Relaxed surfaces of Ag2SnSe2S (Cmc21)

Miller indices refer to the conventional cell with roughly a = 12.8 Å, b = 7.4 Å, c = 6.9 Å. A slab's termination, or an adsorbate's site, needn't be the most stable one. Unless it was free, the lattice is the bulk crystal's, which may come from another functional.

A (100) slab with H added as an adsorbate (8 Ag, 1 H, 4 S, 8 Se and 4 Sn atoms, net moment 0.8 μB), relaxed in RPBE with the first 16 atoms held:
25
Lattice="7.0354 0 0 0 7.5252 0 0 0 25.2361" pbc="T T F"
Se 0.852 1.439 5.912
Se 4.369 6.086 5.912
Ag 3.309 0.867 6.646
Ag 6.827 6.659 6.646
Sn 0.171 2.537 8.098
S 4.613 2.619 8.123
S 1.095 4.906 8.123
Sn 3.689 4.988 8.098
Ag 3.559 1.213 10.127
Ag 0.042 6.312 10.127
Se 0.875 1.36 10.259
Se 4.393 6.165 10.259
Se 4.393 2.403 12.477
Se 0.875 5.122 12.477
Ag 0.042 2.55 12.609
Ag 3.559 4.976 12.609
S 0.917 0.957 14.477
Sn 0.023 6.031 14.692
S 4.567 6.199 14.73
Sn 3.808 1.231 14.754
H 0.557 1.405 15.708
Ag 3.388 4.501 16.33
Se 0.973 5.426 16.99
Ag 6.228 3.653 17.101
Se 4.226 2.164 17.23

A (100) slab with H added as an adsorbate (8 Ag, 1 H, 4 S, 8 Se and 4 Sn atoms, net moment 0.8 μB), relaxed in RPBE with the first 16 atoms held:
25
Lattice="7.0354 0 0 0 7.5252 0 0 0 25.2361" pbc="T T F"
Se 0.852 1.439 5.912
Se 4.369 6.086 5.912
Ag 3.309 0.867 6.646
Ag 6.827 6.659 6.646
Sn 0.171 2.537 8.098
S 4.613 2.619 8.123
S 1.095 4.906 8.123
Sn 3.689 4.988 8.098
Ag 3.559 1.213 10.127
Ag 0.042 6.312 10.127
Se 0.875 1.36 10.259
Se 4.393 6.165 10.259
Se 4.393 2.403 12.477
Se 0.875 5.122 12.477
Ag 0.042 2.55 12.609
Ag 3.559 4.976 12.609
S 4.53 6.515 14.507
S 1.059 1.286 14.695
Sn 3.579 1.343 14.656
Sn 0.175 6.309 14.709
Ag 4.176 4.581 15.91
Ag 6.867 2.813 16.337
Se 4.312 2.289 16.942
H 2.128 4.943 16.914
Se 0.691 5.118 17.306

A (100) slab with H added as an adsorbate (8 Ag, 1 H, 4 S, 8 Se and 4 Sn atoms, net moment 0.8 μB), relaxed in RPBE with the first 16 atoms held:
25
Lattice="7.0354 0 0 0 7.5252 0 0 0 25.2361" pbc="T T F"
Se 0.852 1.439 5.912
Se 4.369 6.086 5.912
Ag 3.309 0.867 6.646
Ag 6.827 6.659 6.646
Sn 0.171 2.537 8.098
S 4.613 2.619 8.123
S 1.095 4.906 8.123
Sn 3.689 4.988 8.098
Ag 3.559 1.213 10.127
Ag 0.042 6.312 10.127
Se 0.875 1.36 10.259
Se 4.393 6.165 10.259
Se 4.393 2.403 12.477
Se 0.875 5.122 12.477
Ag 0.042 2.55 12.609
Ag 3.559 4.976 12.609
S 4.515 6.507 14.511
S 1.055 1.261 14.683
Sn 3.578 1.329 14.651
Sn 0.183 6.291 14.698
Ag 4.164 4.625 15.99
Ag 6.797 2.773 16.339
Se 4.279 2.289 16.947
Se 1.099 4.936 17.103
H 0.034 5.663 17.845

A (100) slab with H added as an adsorbate (8 Ag, 1 H, 4 S, 8 Se and 4 Sn atoms, net moment 0.8 μB), relaxed in RPBE with the first 16 atoms held:
25
Lattice="7.0354 0 0 0 7.5252 0 0 0 25.2361" pbc="T T F"
Se 0.852 1.439 5.912
Se 4.369 6.086 5.912
Ag 3.309 0.867 6.646
Ag 6.827 6.659 6.646
Sn 0.171 2.537 8.098
S 4.613 2.619 8.123
S 1.095 4.906 8.123
Sn 3.689 4.988 8.098
Ag 3.559 1.213 10.127
Ag 0.042 6.312 10.127
Se 0.875 1.36 10.259
Se 4.393 6.165 10.259
Se 4.393 2.403 12.477
Se 0.875 5.122 12.477
Ag 0.042 2.55 12.609
Ag 3.559 4.976 12.609
S 0.918 0.925 14.463
Sn 3.795 1.21 14.74
Sn 6.978 6.035 14.659
S 4.525 6.236 14.693
H 0.581 1.384 15.695
Ag 2.511 3.826 17.082
Se 0.652 5.538 17.117
Ag 5.902 3.761 17.199
Se 4.181 1.958 17.344

A (100) slab with H added as an adsorbate (8 Ag, 1 H, 4 S, 8 Se and 4 Sn atoms, net moment 0.8 μB), relaxed in RPBE with the first 16 atoms held:
25
Lattice="7.0354 0 0 0 7.5252 0 0 0 25.2361" pbc="T T F"
Se 0.852 1.439 5.912
Se 4.369 6.086 5.912
Ag 3.309 0.867 6.646
Ag 6.827 6.659 6.646
Sn 0.171 2.537 8.098
S 4.613 2.619 8.123
S 1.095 4.906 8.123
Sn 3.689 4.988 8.098
Ag 3.559 1.213 10.127
Ag 0.042 6.312 10.127
Se 0.875 1.36 10.259
Se 4.393 6.165 10.259
Se 4.393 2.403 12.477
Se 0.875 5.122 12.477
Ag 0.042 2.55 12.609
Ag 3.559 4.976 12.609
H 3.031 4.303 14.168
S 1.189 1.216 14.628
S 4.746 6.515 14.594
Sn 3.779 1.313 14.72
Sn 0.261 6.382 14.659
Ag 3.277 4.567 15.952
Ag 6.934 2.943 16.14
Se 4.476 2.394 16.904
Se 0.906 5.285 16.863

A (100) slab (8 Ag, 4 S, 8 Se and 4 Sn atoms), relaxed in r2SCAN+rVV10:
24
Lattice="6.7628 0 0 0 7.2688 0 0 0 24.8051" pbc="T T F"
Se 0.814 1.413 7.058
Se 4.196 5.855 7.058
Ag 3.166 0.792 7.939
Ag 6.547 6.477 7.939
Sn 0.184 2.426 9.233
Sn 3.565 4.843 9.233
S 4.437 2.525 9.258
S 1.056 4.744 9.258
Ag 3.431 1.141 11.118
Ag 0.049 6.127 11.118
Se 0.839 1.336 11.383
Se 4.221 5.933 11.383
Se 4.221 2.298 13.423
Se 0.839 4.971 13.423
Ag 0.049 2.493 13.687
Ag 3.431 4.776 13.687
S 1.056 1.11 15.548
S 4.437 6.159 15.548
Sn 3.565 1.208 15.572
Sn 0.184 6.06 15.572
Ag 6.547 2.843 16.866
Ag 3.166 4.426 16.866
Se 4.196 2.221 17.747
Se 0.814 5.048 17.747

A (100) slab (12 Ag, 6 S, 12 Se and 6 Sn atoms), relaxed in r2SCAN+rVV10 with the first 12 atoms held:
36
Lattice="6.7628 0 0 0 7.2688 0 0 0 31.0121" pbc="T T F"
Se 4.175 2.324 13.407
Se 0.793 4.944 13.407
Ag 6.754 2.483 13.67
Ag 3.373 4.786 13.67
S 1.025 1.077 15.506
Sn 3.51 1.211 15.506
Sn 0.129 6.058 15.506
S 4.406 6.192 15.506
Ag 6.754 2.483 17.342
Ag 3.373 4.786 17.342
Se 4.175 2.324 17.605
Se 0.793 4.944 17.605
Se 0.798 1.414 7.036
Se 4.179 5.855 7.036
Ag 3.156 0.798 7.905
Ag 6.538 6.471 7.905
Sn 0.162 2.422 9.212
S 4.416 2.527 9.239
S 1.034 4.741 9.239
Sn 3.544 4.847 9.212
Ag 3.412 1.142 11.102
Ag 0.031 6.126 11.102
Se 0.817 1.334 11.363
Se 4.199 5.934 11.363
Se 0.817 1.334 19.649
Se 4.199 5.934 19.649
Ag 3.412 1.142 19.91
Ag 0.031 6.126 19.91
Sn 0.162 2.422 21.8
S 4.416 2.527 21.773
S 1.034 4.741 21.773
Sn 3.544 4.847 21.8
Ag 3.156 0.798 23.107
Ag 6.538 6.471 23.107
Se 0.798 1.414 23.976
Se 4.179 5.855 23.976
